Relaxed surfaces of PtPd3Al4 (I4/mmm)

Miller indices refer to the conventional cell with roughly a = 4.3 Å, c = 12.2 Å. A slab's termination, or an adsorbate's site, needn't be the most stable one. Unless it was free, the lattice is the bulk crystal's, which may come from another functional.

A (114) slab (20 Al, 15 Pd and 5 Pt atoms), relaxed in r2SCAN:
40
Lattice="6.0877 0 0 3.0439 8.6564 0 0 0 22.9884" pbc="T T F"
Al 4.602 4.405 7.143
Al 7.573 4.405 7.143
Al 1.491 0.099 7.151
Al 4.596 0.099 7.151
Pd 3.044 2.268 7.236
Pt 6.088 2.244 7.293
Pd 3.044 6.559 7.266
Pd 6.088 6.59 7.252
Al 1.523 2.254 9.295
Al 4.565 2.254 9.295
Al 4.567 6.586 9.29
Al 7.608 6.586 9.29
Pt 3.044 0.105 9.369
Pd 6.088 0.063 9.421
Pd 3.044 4.399 9.367
Pd 6.088 4.453 9.43
Al 1.527 0.118 11.492
Al 4.561 0.118 11.492
Pd 3.044 2.311 11.505
Pd 6.088 2.252 11.483
Al 4.571 4.445 11.496
Al 7.605 4.445 11.496
Pt 3.044 6.61 11.494
Pd 6.088 6.61 11.494
Pd 3.044 0.109 13.558
Pd 6.088 0.164 13.622
Pd 3.044 4.5 13.568
Pt 6.088 4.458 13.62
Al 1.521 2.309 13.693
Al 4.566 2.309 13.693
Al 4.567 6.633 13.699
Al 7.608 6.633 13.699
Pt 3.044 2.318 15.696
Pd 6.088 6.63 15.736
Pd 3.044 6.66 15.723
Al 1.559 0.158 15.845
Al 4.529 0.158 15.845
Pd 6.088 2.295 15.753
Al 4.535 4.464 15.838
Al 7.64 4.464 15.838

A (100) slab (20 Al, 15 Pd and 5 Pt atoms), relaxed in r2SCAN:
40
Lattice="4.3047 0 0 0 12.3082 0 0 0 22.8893" pbc="T T F"
Al 2.152 1.486 7.111
Al 2.152 4.604 7.123
Al 2.152 7.704 7.123
Al 2.152 10.822 7.111
Pd 0 3.077 7.232
Pd 0 6.154 7.199
Pd 0 9.231 7.232
Pt 0 0 7.28
Al 0 4.626 9.231
Al 0 7.682 9.231
Al 0 1.547 9.276
Pd 2.152 3.052 9.348
Pt 2.152 6.154 9.349
Pd 2.152 9.256 9.348
Al 0 10.762 9.276
Pd 2.152 0 9.397
Pt 0 0 11.445
Al 2.152 1.556 11.445
Pd 0 3.148 11.445
Al 2.152 4.624 11.445
Pd 0 6.154 11.445
Al 2.152 7.684 11.445
Pd 0 9.16 11.445
Al 2.152 10.753 11.445
Pd 2.152 0 13.493
Pd 2.152 3.052 13.541
Pt 2.152 6.154 13.54
Pd 2.152 9.256 13.541
Al 0 1.547 13.614
Al 0 10.762 13.614
Al 0 4.626 13.659
Al 0 7.682 13.659
Pt 0 0 15.61
Pd 0 3.077 15.658
Pd 0 6.154 15.691
Pd 0 9.231 15.658
Al 2.152 1.486 15.778
Al 2.152 4.604 15.767
Al 2.152 7.704 15.767
Al 2.152 10.822 15.778

A (101) slab (24 Al, 18 Pd and 6 Pt atoms), relaxed in r2SCAN:
48
Lattice="6.8657 0 0 2.6989 8.1753 0 0 0 26.47" pbc="T T F"
Pd 8.392 6.295 7.445
Al 2.082 3.869 7.794
Al 3.416 7.913 7.793
Pd 2.724 1.372 8.289
Pd 4.139 5.429 8.311
Al 6.202 7.028 8.522
Al 4.838 2.926 8.587
Pt 5.479 0.489 9.16
Pt 6.807 4.515 9.158
Al 7.513 2.05 9.486
Al 2.081 6.113 9.769
Pd 2.779 3.595 10.307
Pd 4.151 7.715 10.295
Al 3.474 1.119 10.709
Al 4.81 5.21 10.721
Pd 5.56 2.692 11.135
Pd 6.867 6.801 11.159
Al 6.214 0.218 11.674
Al 7.547 4.304 11.654
Pd 1.388 1.801 12.193
Pd 2.747 5.906 12.27
Al 3.49 3.377 12.763
Al 4.819 7.482 12.783
Pt 4.167 0.891 13.235
Pt 5.516 4.979 13.235
Al 6.214 2.475 13.687
Al 7.542 6.581 13.707
Pd 1.419 4.051 14.2
Pd 2.779 8.157 14.277
Al 2.12 1.564 14.796
Al 3.485 5.653 14.816
Pd 4.166 3.157 15.311
Pd 5.472 7.265 15.335
Al 6.222 4.747 15.749
Al 4.859 0.663 15.761
Pd 6.882 2.242 16.175
Pd 8.253 6.362 16.163
Al 2.085 3.844 16.701
Al 3.519 7.907 16.984
Pt 2.855 1.293 17.31
Pt 4.225 5.442 17.312
Al 4.831 2.929 17.948
Al 6.194 7.031 17.883
Pd 5.609 0.41 18.181
Pd 6.894 4.528 18.159
Al 0.751 2.044 18.677
Al 2.085 6.088 18.676
Pd 2.641 3.662 19.025

A (103) slab (32 Al, 24 Pd and 8 Pt atoms), relaxed in r2SCAN:
64
Lattice="8.6093 0 0 -2.1523 8.92 0 0 0 26.1596" pbc="T T F"
Pd 0.003 4.179 7.489
Al 4.31 1.627 7.726
Al 0.004 1.675 7.683
Pd 2.156 7.934 8.056
Pd 6.457 7.942 8.078
Al 2.145 5.274 8.283
Al 6.472 5.278 8.283
Pt 2.206 2.662 8.664
Pt 6.415 2.654 8.675
Al 2.155 0.074 8.835
Al 6.46 0.059 8.822
Pd 4.308 6.349 9.307
Pd 0.001 6.398 9.363
Al 4.31 3.821 9.617
Al 0.002 3.78 9.859
Pd 0.004 1.161 10.205
Pd 4.306 1.196 10.232
Al 6.45 7.439 10.506
Al 2.163 7.46 10.469
Pd 2.175 4.89 10.921
Pd 6.438 4.878 10.922
Al 2.156 2.242 11.191
Al 6.457 2.235 11.217
Pt -0.004 8.515 11.509
Pt 4.309 8.524 11.495
Al -0.002 5.897 11.974
Al 4.309 5.919 11.969
Pd 4.304 3.297 12.347
Pd 0.002 3.243 12.393
Al -0.001 0.596 12.713
Al 4.305 0.641 12.717
Pd 2.147 6.974 13.033
Pd 6.463 6.893 13.127
Al 6.457 4.306 13.443
Al 2.153 4.351 13.447
Pd 2.15 1.704 13.767
Pd 6.458 1.651 13.813
Al 4.301 7.948 14.19
Al 0.002 7.97 14.186
Pt 4.301 5.344 14.664
Pt 0.004 5.352 14.651
Al 4.305 2.712 14.942
Al -0.003 2.705 14.968
Pd 4.323 0.069 15.237
Pd 8.587 0.057 15.239
Al 2.159 6.428 15.654
Al 6.446 6.407 15.691
Pd 6.456 3.751 15.928
Pd 2.149 3.787 15.955
Al 2.15 1.168 16.3
Al 6.452 1.127 16.542
Pd -0.001 7.469 16.797
Pd 4.301 7.519 16.852
Al -0.002 4.874 17.324
Al 4.302 4.888 17.338
Pt -0.054 2.286 17.496
Pt 4.346 2.293 17.485
Al 2.137 8.589 17.876
Al 6.464 8.593 17.876
Pd 2.152 5.925 18.081
Pd 6.454 5.934 18.104
Al 6.452 3.321 18.434
Al 2.149 3.273 18.477
Pd 2.149 0.769 18.671
